Relaxed surfaces of MgSn3Ge4Te8 (R3m)

Miller indices refer to the conventional cell with roughly a = 8.6 Å, c = 21.6 Å. A slab's termination, or an adsorbate's site, needn't be the most stable one. Unless it was free, the lattice is the bulk crystal's, which may come from another functional.

A (01-12) slab (8 Ge, 2 Mg, 6 Sn and 16 Te atoms), relaxed in r2SCAN+rVV10 with the first 16 atoms held:
32
Lattice="8.5918 0 0 0 8.6886 0 0 0 23.646" pbc="T T F"
Te 4.296 0.177 10.242
Sn 2.138 2.303 10.203
Sn 6.454 2.303 10.203
Ge 2.154 6.648 10.206
Ge 6.438 6.648 10.206
Te 0 0.19 10.327
Te 4.296 4.725 10.295
Te 0 4.716 10.377
Mg 0 0.228 13.298
Sn 4.296 0.17 13.272
Ge 0 4.518 13.269
Ge 4.296 4.552 13.284
Te 2.094 6.808 13.305
Te 6.498 6.808 13.305
Te 2.085 2.539 13.439
Te 6.507 2.539 13.439
Te 2.205 2.443 7.179
Te 6.386 2.443 7.179
Te 2.233 6.822 7.322
Te 6.359 6.822 7.322
Sn 0 4.392 7.374
Ge 4.296 0.058 7.48
Mg 4.296 4.405 7.51
Ge 0 8.663 7.489
Te 0 0.414 16.202
Ge 2.129 2.25 16.172
Ge 6.463 2.25 16.172
Te 0 4.581 16.224
Te 4.296 4.569 16.166
Te 4.296 0.432 16.325
Sn 2.15 6.603 16.255
Sn 6.442 6.603 16.255

A (11-20) slab (12 Ge, 3 Mg, 9 Sn and 24 Te atoms), relaxed in r2SCAN+rVV10 with the first 24 atoms held:
48
Lattice="8.6886 0 0 0.1925 12.2178 0 0 0 27.3154" pbc="T T F"
Te 6.787 6.274 11.447
Ge 2.208 3.042 11.515
Sn 6.552 3.039 11.5
Te 2.367 6.14 11.456
Sn 2.303 9.147 11.519
Ge 6.648 9.15 11.504
Te 6.615 0.031 11.564
Te 2.346 0.166 11.573
Mg 0.036 0.025 13.658
Te 0.285 3.13 13.658
Te 4.425 3.077 13.658
Ge 0.112 6.12 13.658
Sn 4.418 6.107 13.658
Te 0.19 9.271 13.658
Te 4.716 9.321 13.658
Ge 4.518 12.213 13.658
Te 2.346 0.166 15.743
Te 6.615 0.031 15.752
Ge 2.208 3.042 15.8
Sn 6.552 3.039 15.815
Sn 2.303 9.147 15.796
Ge 6.648 9.15 15.811
Te 2.367 6.14 15.859
Te 6.787 6.274 15.869
Te 6.472 0.02 7.265
Sn 6.602 2.957 7.434
Te 6.457 6.29 7.407
Ge 6.747 9.025 7.608
Te 0.197 3.234 9.278
Ge 8.493 6.05 9.271
Te 0.22 9.175 9.281
Sn 8.806 12.157 9.3
Te 4.399 3.18 9.36
Te 4.71 9.277 9.409
Ge 4.9 12.154 9.42
Mg 4.625 6.033 9.564
Mg 4.625 6.033 17.752
Te 4.71 9.277 17.906
Ge 4.9 12.154 17.895
Te 0.197 3.234 18.037
Te 4.399 3.18 17.956
Ge 8.493 6.05 18.045
Te 0.22 9.175 18.034
Sn 8.806 12.157 18.016
Ge 6.747 9.025 19.707
Sn 6.602 2.957 19.882
Te 6.457 6.29 19.908
Te 6.472 0.02 20.05

A (01-12) slab (8 Ge, 2 Mg, 6 Sn and 16 Te atoms), relaxed in r2SCAN+rVV10 with the first 16 atoms held:
32
Lattice="8.5918 0 0 0 8.6886 0 0 0 23.6648" pbc="T T F"
Ge 0 0.112 10.241
Ge 4.296 0.078 10.226
Sn 0 4.418 10.228
Te 2.202 2.367 10.261
Te 6.39 2.367 10.261
Mg 4.296 4.476 10.255
Te 2.211 6.787 10.396
Te 6.381 6.787 10.396
Te 4.296 0.177 13.308
Sn 2.138 2.303 13.269
Sn 6.454 2.303 13.269
Ge 2.154 6.648 13.272
Ge 6.438 6.648 13.272
Te 0 0.19 13.392
Te 0 4.716 13.443
Te 4.296 4.725 13.361
Te 0 4.469 7.206
Te 4.296 0.313 7.344
Te 0 0.31 7.407
Te 4.296 4.471 7.372
Sn 2.155 6.51 7.411
Sn 6.437 6.51 7.411
Ge 2.159 2.143 7.507
Ge 6.433 2.143 7.507
Mg 0 0.112 16.176
Ge 0 4.398 16.192
Ge 4.296 4.423 16.178
Te 2.101 6.774 16.24
Te 6.491 6.774 16.24
Sn 4.296 0.025 16.283
Te 2.048 2.482 16.358
Te 6.544 2.482 16.358

A (12-32) slab (16 Ge, 4 Mg, 12 Sn and 32 Te atoms), relaxed in r2SCAN+rVV10 with the first 32 atoms held:
64
Lattice="12.2193 0 0 5.9044 13.7212 0 0 0 23.9421" pbc="T T F"
Sn 3.037 0.03 9.906
Ge 9.143 0.031 9.902
Te 6.043 0.156 9.88
Ge 5.978 6.888 9.894
Sn 12.085 6.884 9.893
Te 15.114 6.937 9.91
Te 12.017 0.188 10.014
Te 8.866 7.119 9.971
Sn 9.078 4.161 11.247
Ge 2.965 4.16 11.251
Te 12.084 4.247 11.342
Te 5.839 4.353 11.254
Ge 12.003 11.046 11.265
Mg 5.879 11.065 11.271
Te 8.851 11.073 11.274
Te 14.989 11.255 11.334
Sn 6.044 1.414 12.613
Ge 12.156 1.418 12.614
Te 9.073 1.466 12.63
Ge 9.007 8.282 12.622
Sn 15.119 8.281 12.625
Te 5.906 8.406 12.6
Te 2.825 1.649 12.69
Te 11.88 8.439 12.734
Te 2.81 5.603 13.994
Ge 5.962 5.575 13.985
Mg 12.057 5.594 13.991
Sn 8.941 12.412 13.967
Ge 15.048 12.411 13.971
Te 5.702 12.604 13.974
Te 8.948 5.784 14.054
Te 11.947 12.498 14.062
Te 8.931 12.506 7.204
Te 12.074 5.558 7.259
Te 14.876 12.668 7.296
Te 5.837 5.523 7.367
Sn 9.123 5.571 7.442
Sn 5.982 12.496 7.402
Ge 12.136 12.398 7.539
Ge 3.127 5.526 7.552
Te 8.947 2.846 8.533
Te 2.882 3.006 8.615
Te 5.881 9.865 8.628
Te 11.86 9.916 8.641
Sn 15.132 10.004 8.594
Ge 9.011 10.13 8.634
Ge 12.217 3.203 8.663
Mg 6.088 3.063 8.765
Ge 3.072 2.658 15.274
Te 12.097 2.732 15.284
Ge 12.083 9.395 15.318
Sn 9.108 2.552 15.425
Te 5.823 3.024 15.373
Sn 5.964 9.47 15.368
Te 8.957 9.673 15.353
Te 14.909 9.752 15.407
Mg 6.09 0.405 16.273
Ge 0.165 0.275 16.399
Ge 9.151 7.148 16.411
Te 11.894 6.931 16.506
Sn 15.239 7.038 16.549
Te 5.926 6.842 16.595
Te 3.058 0.244 16.655
Te 14.747 13.663 16.673

A (01-15) slab (12 Ge, 3 Mg, 9 Sn and 24 Te atoms), relaxed in r2SCAN+rVV10 with the first 16 atoms held:
48
Lattice="8.5918 0 0 4.2959 14.3065 0 0 0 24.4687" pbc="T T F"
Te 2.094 0.926 10.87
Te 6.498 0.926 10.87
Te 8.592 8.141 11.039
Te 4.296 8.184 10.969
Sn 4.296 2.794 11.716
Ge 6.438 9.961 11.71
Ge 10.746 9.961 11.71
Mg 8.592 2.835 11.765
Te 4.296 11.951 12.69
Te 8.592 11.927 12.772
Te 2.085 4.865 12.879
Te 6.507 4.865 12.879
Ge 8.592 6.727 13.57
Ge 4.296 6.751 13.599
Sn 6.454 13.89 13.562
Sn 10.73 13.89 13.562
Te 2.204 7.335 7.119
Te 6.388 7.335 7.119
Te 4.296 14.284 7.342
Te 8.592 14.299 7.319
Sn 8.592 8.962 8.034
Ge 2.134 1.603 8.149
Ge 6.457 1.603 8.149
Mg 4.296 8.905 8.19
Te 4.296 4.005 9.009
Te 8.592 3.992 9.111
Te 6.345 11.231 9.195
Te 10.838 11.231 9.195
Sn 2.138 5.915 9.66
Sn 6.453 5.915 9.66
Ge 8.592 13.002 9.69
Ge 4.296 13.046 9.762
Te 8.592 1.794 14.674
Te 6.519 8.836 14.738
Te 10.665 8.836 14.738
Te 4.296 1.794 14.808
Ge 2.143 3.645 15.347
Ge 6.449 3.645 15.347
Mg 8.592 10.81 15.272
Sn 4.296 10.727 15.361
Te 4.296 5.598 16.507
Te 8.592 5.603 16.645
Te 6.568 12.908 16.668
Te 10.616 12.908 16.668
Ge 8.592 0.236 17.038
Ge 4.296 0.449 17.216
Sn 6.425 7.444 17.319
Sn 10.759 7.444 17.319
